Relaxed structures from a DFT study of AlMe3 adsorbed on amorphous SiO2 with 4.1 OH per nm²

They can include metastable forms and reference structures, such as a clean host or a free molecule. Learned potentials proposed many of the starting structures, and made any amorphous part.

A slab (AlC3H21O60Si29), relaxed in r2SCAN+rVV10 with the first 34 atoms held:
114
Lattice="12.0481 0 0 -0.1842 12.0409 0 0 0 32" pbc="T T F"
H 6.495 8.504 5
H 1.397 2.37 5.221
H 5.891 4.253 5.189
H 11.44 11.547 5.236
O 0.269 11.591 5.618
O 0.771 2.226 5.933
O 8.161 3.645 6.092
H 10.633 4.226 6.212
Si 6.606 3.958 6.436
Si 6.571 8.685 6.449
Si 0.771 0.764 6.654
O 7.192 10.182 6.744
H 2.94 4.14 6.884
Si 9.444 3.98 7.027
O 5.941 2.668 7.147
O 7.549 7.546 7.092
O 5.076 8.57 7.086
O 2.237 0.405 7.21
O 6.488 5.182 7.481
O 9.145 0.083 7.704
O 11.695 0.874 7.784
O 9.067 5.368 7.81
O 3.884 10.753 7.875
O 9.703 2.679 7.951
Si 7.654 6.183 7.968
Si 7.948 10.878 8
Si 3.326 0.06 8.346
Si 10.2 1.178 8.301
Si 4.285 9.267 8.312
O 8.806 9.659 8.647
O 2.967 8.441 8.835
O 6.863 11.426 9.101
O 5.329 9.28 9.562
O 2.308 11.819 9.685
Si 3.012 4.296 8.332
O 3.005 5.892 8.465
O 4.472 1.165 8.661
Si 5.364 2.517 8.666
O 4.384 3.749 8.987
O 1.808 3.592 9.161
O 7.316 6.419 9.534
Si 2.848 7.022 9.578
O 6.534 2.632 9.801
O 10.346 1.087 9.902
Si 9.203 9.469 10.212
O 1.408 6.79 10.292
O 10.695 9.977 10.486
O 11.734 3.264 10.555
O 4.134 7.031 10.579
Si 1.301 3.308 10.676
O 8.997 7.957 10.713
Si 7.109 11.485 10.705
O 9.055 3.174 10.778
Si 10.462 2.346 10.924
Si 4.959 8.405 10.913
O 7.949 0.864 11.047
Si 7.617 2.441 10.993
Si 7.649 7.085 10.961
Si 2.015 0.28 11.144
O 8.193 10.367 11.099
O 1.955 1.914 11.221
O 0.34 11.776 11.366
O 6.407 8.003 11.49
O 1.688 4.571 11.652
O 5.872 11.308 11.732
Si 1.178 6.121 11.759
Si 11.438 10.56 11.798
O 3.968 9.26 11.853
O 7.924 6.041 12.16
O 0.246 9.304 12.348
O 2.773 11.626 12.268
O 10.734 1.805 12.411
O 11.713 6.146 12.364
O 7.14 2.78 12.51
O 1.967 7.167 12.734
O 10.367 11.203 12.852
Si 3.374 10.281 12.962
Si 1.181 8.458 13.373
Si 5.96 11.269 13.384
Si 10.331 0.661 13.484
H 8.037 10.426 13.556
Si 8.234 6.46 13.711
O 9.694 7.185 13.728
O 8.771 0.962 13.813
Si 7.403 1.832 13.817
Si 11.194 6.628 13.848
O 6.235 0.74 13.928
O 2.288 9.503 13.887
O 7.141 10.264 13.873
O 4.578 10.681 13.943
H 7.035 8.33 14.177
O 7.106 7.383 14.367
O 0.149 7.777 14.43
O 8.36 5.087 14.594
O 11.252 0.707 14.797
H 7.592 3.778 14.901
O 11.094 5.362 14.868
H 9.239 4.966 14.997
O 7.345 2.825 15.113
H 11.833 5.058 15.396
H 11.042 1.336 15.497
H 10.198 3.015 15.76
H 7.975 11.888 16.347
C 9.871 2.884 16.801
H 6.513 0.217 16.854
C 7.566 0.456 17.038
Al 7.934 2.387 16.962
H 10.516 2.127 17.265
H 10.11 3.825 17.308
H 6.957 4.674 17.664
H 7.791 0.077 18.041
H 5.776 3.404 17.959
C 6.844 3.639 18.005
H 7.118 3.635 19.065

A slab (AlC3H21O60Si29), relaxed in r2SCAN+rVV10 with the first 34 atoms held:
114
Lattice="12.0481 0 0 -0.1842 12.0409 0 0 0 32" pbc="T T F"
H 6.495 8.504 5
H 1.397 2.37 5.221
H 5.891 4.253 5.189
H 11.44 11.547 5.236
O 0.269 11.591 5.618
O 0.771 2.226 5.933
O 8.161 3.645 6.092
H 10.633 4.226 6.212
Si 6.606 3.958 6.436
Si 6.571 8.685 6.449
Si 0.771 0.764 6.654
O 7.192 10.182 6.744
H 2.94 4.14 6.884
Si 9.444 3.98 7.027
O 5.941 2.668 7.147
O 7.549 7.546 7.092
O 5.076 8.57 7.086
O 2.237 0.405 7.21
O 6.488 5.182 7.481
O 9.145 0.083 7.704
O 11.695 0.874 7.784
O 9.067 5.368 7.81
O 3.884 10.753 7.875
O 9.703 2.679 7.951
Si 7.654 6.183 7.968
Si 7.948 10.878 8
Si 3.326 0.06 8.346
Si 10.2 1.178 8.301
Si 4.285 9.267 8.312
O 8.806 9.659 8.647
O 2.967 8.441 8.835
O 6.863 11.426 9.101
O 5.329 9.28 9.562
O 2.308 11.819 9.685
Si 3.012 4.296 8.332
O 3.005 5.892 8.465
O 4.472 1.165 8.661
Si 5.364 2.517 8.667
O 4.384 3.749 8.987
O 1.808 3.591 9.161
O 7.316 6.419 9.534
Si 2.849 7.022 9.578
O 6.534 2.632 9.802
O 10.346 1.087 9.902
Si 9.203 9.468 10.212
O 1.409 6.79 10.293
O 10.697 9.975 10.484
O 11.734 3.265 10.556
O 4.135 7.031 10.579
Si 1.301 3.308 10.676
O 8.997 7.956 10.713
Si 7.11 11.485 10.705
O 9.056 3.173 10.78
Si 10.462 2.346 10.925
Si 4.959 8.405 10.913
O 7.95 0.864 11.046
Si 7.617 2.44 10.995
Si 7.649 7.084 10.961
Si 2.015 0.28 11.144
O 8.194 10.367 11.099
O 1.955 1.913 11.222
O 0.341 11.775 11.365
O 6.407 8.002 11.49
O 1.689 4.571 11.652
O 5.873 11.308 11.733
Si 1.179 6.12 11.759
Si 11.44 10.557 11.796
O 3.968 9.26 11.853
O 7.924 6.04 12.16
O 0.25 9.301 12.345
O 2.773 11.626 12.269
O 10.737 1.802 12.411
O 11.714 6.146 12.363
O 7.141 2.778 12.513
O 1.969 7.165 12.735
O 10.37 11.198 12.851
Si 3.374 10.281 12.962
Si 1.182 8.457 13.372
Si 5.961 11.267 13.385
Si 10.334 0.656 13.482
H 8.037 10.424 13.562
Si 8.235 6.458 13.711
O 9.694 7.183 13.727
O 8.774 0.955 13.808
Si 7.408 1.828 13.818
Si 11.195 6.628 13.847
O 6.239 0.737 13.932
O 2.289 9.502 13.887
O 7.139 10.26 13.874
O 4.578 10.682 13.943
H 7.034 8.326 14.177
O 7.107 7.379 14.369
O 0.149 7.777 14.429
O 8.363 5.084 14.594
O 11.255 0.701 14.796
H 7.601 3.772 14.906
O 11.097 5.361 14.865
H 9.243 4.964 14.995
O 7.36 2.817 15.118
H 11.83 5.065 15.407
H 11.047 1.333 15.495
H 10.23 3.021 15.751
H 8.06 11.878 16.337
H 6.589 0.173 16.837
C 9.901 2.895 16.792
C 7.636 0.433 17.025
Al 7.972 2.371 16.959
H 10.557 2.151 17.264
H 10.125 3.844 17.292
H 6.969 4.635 17.697
H 7.865 0.058 18.029
H 5.81 3.344 17.99
C 6.875 3.594 18.027
H 7.162 3.582 19.084

A slab (AlC3H21O60Si29), relaxed in r2SCAN+rVV10 with the first 34 atoms held:
114
Lattice="12.0481 0 0 -0.1842 12.0409 0 0 0 32" pbc="T T F"
H 6.495 8.504 5
H 1.397 2.37 5.221
H 5.891 4.253 5.189
H 11.44 11.547 5.236
O 0.269 11.591 5.618
O 0.771 2.226 5.933
O 8.161 3.645 6.092
H 10.633 4.226 6.212
Si 6.606 3.958 6.436
Si 6.571 8.685 6.449
Si 0.771 0.764 6.654
O 7.192 10.182 6.744
H 2.94 4.14 6.884
Si 9.444 3.98 7.027
O 5.941 2.668 7.147
O 7.549 7.546 7.092
O 5.076 8.57 7.086
O 2.237 0.405 7.21
O 6.488 5.182 7.481
O 9.145 0.083 7.704
O 11.695 0.874 7.784
O 9.067 5.368 7.81
O 3.884 10.753 7.875
O 9.703 2.679 7.951
Si 7.654 6.183 7.968
Si 7.948 10.878 8
Si 3.326 0.06 8.346
Si 10.2 1.178 8.301
Si 4.285 9.267 8.312
O 8.806 9.659 8.647
O 2.967 8.441 8.835
O 6.863 11.426 9.101
O 5.329 9.28 9.562
O 2.308 11.819 9.685
Si 3.012 4.296 8.332
O 3.004 5.892 8.465
O 4.472 1.165 8.661
Si 5.364 2.517 8.666
O 4.384 3.75 8.987
O 1.809 3.591 9.161
O 7.316 6.419 9.534
Si 2.848 7.022 9.578
O 6.534 2.632 9.801
O 10.346 1.087 9.902
Si 9.203 9.469 10.212
O 1.409 6.79 10.293
O 10.696 9.976 10.486
O 11.734 3.265 10.556
O 4.135 7.031 10.579
Si 1.301 3.308 10.676
O 8.997 7.957 10.713
Si 7.11 11.485 10.705
O 9.055 3.174 10.779
Si 10.462 2.347 10.924
Si 4.959 8.405 10.913
O 7.95 0.864 11.046
Si 7.617 2.44 10.994
Si 7.649 7.084 10.961
Si 2.015 0.28 11.144
O 8.193 10.367 11.099
O 1.955 1.913 11.222
O 0.341 11.775 11.366
O 6.407 8.002 11.49
O 1.689 4.571 11.652
O 5.873 11.308 11.732
Si 1.179 6.12 11.759
Si 11.439 10.558 11.797
O 3.969 9.26 11.853
O 7.925 6.041 12.161
O 0.247 9.302 12.348
O 2.774 11.626 12.268
O 10.735 1.803 12.411
O 11.715 6.145 12.365
O 7.141 2.779 12.511
O 1.969 7.166 12.735
O 10.368 11.201 12.852
Si 3.374 10.281 12.962
Si 1.182 8.457 13.374
Si 5.961 11.269 13.385
Si 10.332 0.659 13.482
H 8.038 10.428 13.56
Si 8.235 6.461 13.712
O 9.696 7.184 13.728
O 8.773 0.959 13.811
Si 7.406 1.83 13.818
Si 11.196 6.627 13.849
O 6.237 0.739 13.93
O 2.289 9.503 13.887
O 7.141 10.263 13.874
O 4.579 10.681 13.943
H 7.037 8.331 14.176
O 7.109 7.384 14.368
O 0.151 7.776 14.431
O 8.361 5.087 14.595
O 11.254 0.704 14.796
H 7.596 3.777 14.901
O 11.096 5.361 14.868
H 9.239 4.968 15
O 7.353 2.822 15.114
H 11.83 5.063 15.407
H 11.046 1.335 15.495
H 10.212 3.016 15.761
H 7.993 11.889 16.347
C 9.885 2.884 16.802
H 6.532 0.213 16.858
C 7.584 0.455 17.039
Al 7.949 2.387 16.963
H 10.529 2.123 17.264
H 10.127 3.823 17.312
H 6.966 4.672 17.661
H 7.813 0.077 18.042
H 5.791 3.398 17.965
C 6.858 3.638 18.007
H 7.136 3.639 19.066

A slab (AlC3H21O60Si29), relaxed in r2SCAN+rVV10 with the first 34 atoms held:
114
Lattice="12.0481 0 0 -0.1842 12.0409 0 0 0 32" pbc="T T F"
H 6.495 8.504 5
H 1.397 2.37 5.221
H 5.891 4.253 5.189
H 11.44 11.547 5.236
O 0.269 11.591 5.618
O 0.771 2.226 5.933
O 8.161 3.645 6.092
H 10.633 4.226 6.212
Si 6.606 3.958 6.436
Si 6.571 8.685 6.449
Si 0.771 0.764 6.654
O 7.192 10.182 6.744
H 2.94 4.14 6.884
Si 9.444 3.98 7.027
O 5.941 2.668 7.147
O 7.549 7.546 7.092
O 5.076 8.57 7.086
O 2.237 0.405 7.21
O 6.488 5.182 7.481
O 9.145 0.083 7.704
O 11.695 0.874 7.784
O 9.067 5.368 7.81
O 3.884 10.753 7.875
O 9.703 2.679 7.951
Si 7.654 6.183 7.968
Si 7.948 10.878 8
Si 3.326 0.06 8.346
Si 10.2 1.178 8.301
Si 4.285 9.267 8.312
O 8.806 9.659 8.647
O 2.967 8.441 8.835
O 6.863 11.426 9.101
O 5.329 9.28 9.562
O 2.308 11.819 9.685
Si 2.946 4.277 8.349
O 3.004 5.874 8.481
Si 5.326 2.518 8.626
O 4.476 1.148 8.656
O 4.31 3.702 9.002
O 1.718 3.581 9.181
O 6.599 2.666 9.598
O 7.394 6.439 9.551
Si 2.893 7.017 9.591
O 10.284 1.091 9.917
Si 9.323 9.52 10.176
O 10.9 9.82 10.317
O 1.504 6.727 10.367
O 4.197 7.048 10.57
Si 1.269 3.239 10.714
Si 7.213 11.559 10.7
O 11.698 3.139 10.763
O 9.002 3.232 10.807
O 9.039 8.051 10.755
Si 7.513 2.573 10.906
Si 5.021 8.415 10.918
Si 10.338 2.297 11.009
Si 7.725 7.129 10.975
O 8.468 10.598 11.035
O 7.835 1.005 11.121
Si 2.027 0.23 11.158
O 1.946 1.854 11.237
O 0.371 11.667 11.422
O 6.477 8.045 11.475
Si 11.76 10.201 11.639
O 1.738 4.465 11.686
O 6.017 11.25 11.749
Si 1.305 6.026 11.819
O 0.871 9.089 11.9
O 4.087 9.271 11.906
O 6.68 3.127 12.169
O 8.028 6.142 12.212
O 2.843 11.633 12.265
O 11.835 6.124 12.39
O 10.332 1.694 12.517
O 2.188 6.966 12.834
Si 3.517 10.334 12.977
H 10.058 11.175 13.047
C 10.702 10.306 13.145
Si 1.474 8.378 13.249
H 10.116 9.412 13.352
Si 6.077 11.516 13.374
Si 6.801 2.578 13.696
O 6.332 1.037 13.753
Si 8.3 6.617 13.765
O 9.851 7.097 13.828
Si 11.39 6.643 13.891
O 2.461 9.487 13.893
H 11.456 10.421 13.94
O 4.704 10.87 13.927
Si 9.803 1.907 14.041
O 7.352 10.744 14.015
O 8.397 2.707 14.066
H 7.448 8.727 14.079
O 0.249 7.969 14.234
O 7.335 7.789 14.282
H 8.045 11.326 14.376
H 8.446 4.531 14.597
H 0.85 0.599 14.742
O 5.912 3.418 14.728
O 9.632 0.498 14.788
O 10.847 2.899 14.831
O 7.999 5.372 14.76
H 6.24 4.304 14.931
H 11.286 4.661 14.958
O 11.685 5.544 15.022
H 11.689 2.508 15.085
Al 10.572 11.435 15.548
C 0.521 0.112 15.669
H 1.07 11.369 15.875
H 8.889 9.569 16.074
H 0.626 0.842 16.48
H 10.525 9.105 16.532
C 9.819 9.94 16.509
H 9.602 10.2 17.55

A slab (AlC3H21O60Si29), relaxed in r2SCAN+rVV10 with the first 34 atoms held:
114
Lattice="12.0481 0 0 -0.1842 12.0409 0 0 0 32" pbc="T T F"
H 6.495 8.504 5
H 1.397 2.37 5.221
H 5.891 4.253 5.189
H 11.44 11.547 5.236
O 0.269 11.591 5.618
O 0.771 2.226 5.933
O 8.161 3.645 6.092
H 10.633 4.226 6.212
Si 6.606 3.958 6.436
Si 6.571 8.685 6.449
Si 0.771 0.764 6.654
O 7.192 10.182 6.744
H 2.94 4.14 6.884
Si 9.444 3.98 7.027
O 5.941 2.668 7.147
O 7.549 7.546 7.092
O 5.076 8.57 7.086
O 2.237 0.405 7.21
O 6.488 5.182 7.481
O 9.145 0.083 7.704
O 11.695 0.874 7.784
O 9.067 5.368 7.81
O 3.884 10.753 7.875
O 9.703 2.679 7.951
Si 7.654 6.183 7.968
Si 7.948 10.878 8
Si 3.326 0.06 8.346
Si 10.2 1.178 8.301
Si 4.285 9.267 8.312
O 8.806 9.659 8.647
O 2.967 8.441 8.835
O 6.863 11.426 9.101
O 5.329 9.28 9.562
O 2.308 11.819 9.685
Si 2.95 4.26 8.332
O 4.442 1.187 8.648
Si 5.325 2.539 8.646
O 2.735 5.832 8.591
O 4.366 3.797 8.958
O 1.808 3.37 9.066
O 7.357 6.395 9.544
Si 2.908 7.033 9.628
O 6.491 2.618 9.763
O 10.309 1.133 9.916
Si 9.174 9.495 10.233
O 4.326 6.943 10.42
O 11.724 3.278 10.48
Si 1.294 3.185 10.594
O 10.613 10.06 10.634
O 8.961 3.231 10.68
O 1.671 6.975 10.671
O 9.053 7.959 10.69
Si 7.063 11.508 10.706
Si 10.389 2.456 10.869
Si 5.066 8.33 10.864
Si 7.547 2.467 10.971
Si 7.742 7.054 10.96
Si 1.912 0.183 11.139
O 7.899 0.888 11.091
O 8.083 10.329 11.092
O 1.914 1.823 11.235
O 0.197 11.838 11.397
O 1.798 4.443 11.504
O 6.491 7.955 11.496
O 5.769 11.348 11.666
O 4.031 9.101 11.811
Si 1.429 5.964 11.907
Si 11.154 10.797 11.983
O 8.084 6.038 12.166
O 2.601 11.381 12.226
O 10.578 2.145 12.438
O 6.981 2.887 12.424
O 11.933 6.061 12.4
O 9.953 11.633 12.746
Si 3.325 10.086 12.876
O 11.728 9.769 13.034
O 2.305 6.458 13.188
Si 5.828 11.345 13.318
Si 10.075 1.033 13.492
H 7.957 10.657 13.551
Si 8.398 6.427 13.721
O 2.352 9.11 13.717
O 6.052 0.822 13.835
Si 7.099 2.055 13.835
O 9.903 7.073 13.78
O 7.065 10.422 13.84
Si 11.38 6.478 13.858
O 4.481 10.645 13.857
O 8.575 1.368 13.971
H 7.161 8.322 14.039
Si 2.042 7.636 14.287
O 7.307 7.418 14.352
O 0.344 7.646 14.514
H 11.798 4.378 14.62
O 8.417 5.068 14.619
O 11.123 1.144 14.725
Al 11.69 9.544 14.769
O 11.337 5.187 14.857
H 9.286 4.844 14.98
H 9.087 9.22 15.028
O 6.731 2.995 15.076
H 7.195 3.849 15.078
H 1.383 11.368 15.239
H 11.036 0.562 15.483
C 9.943 9.477 15.648
H 3.996 7.28 15.669
C 2.918 7.238 15.837
C 0.941 10.564 15.837
H 9.719 10.444 16.118
H 2.67 6.228 16.168
H 1.786 10.012 16.255
H 9.947 8.757 16.476
H 2.671 7.936 16.635
H 0.444 11.036 16.692
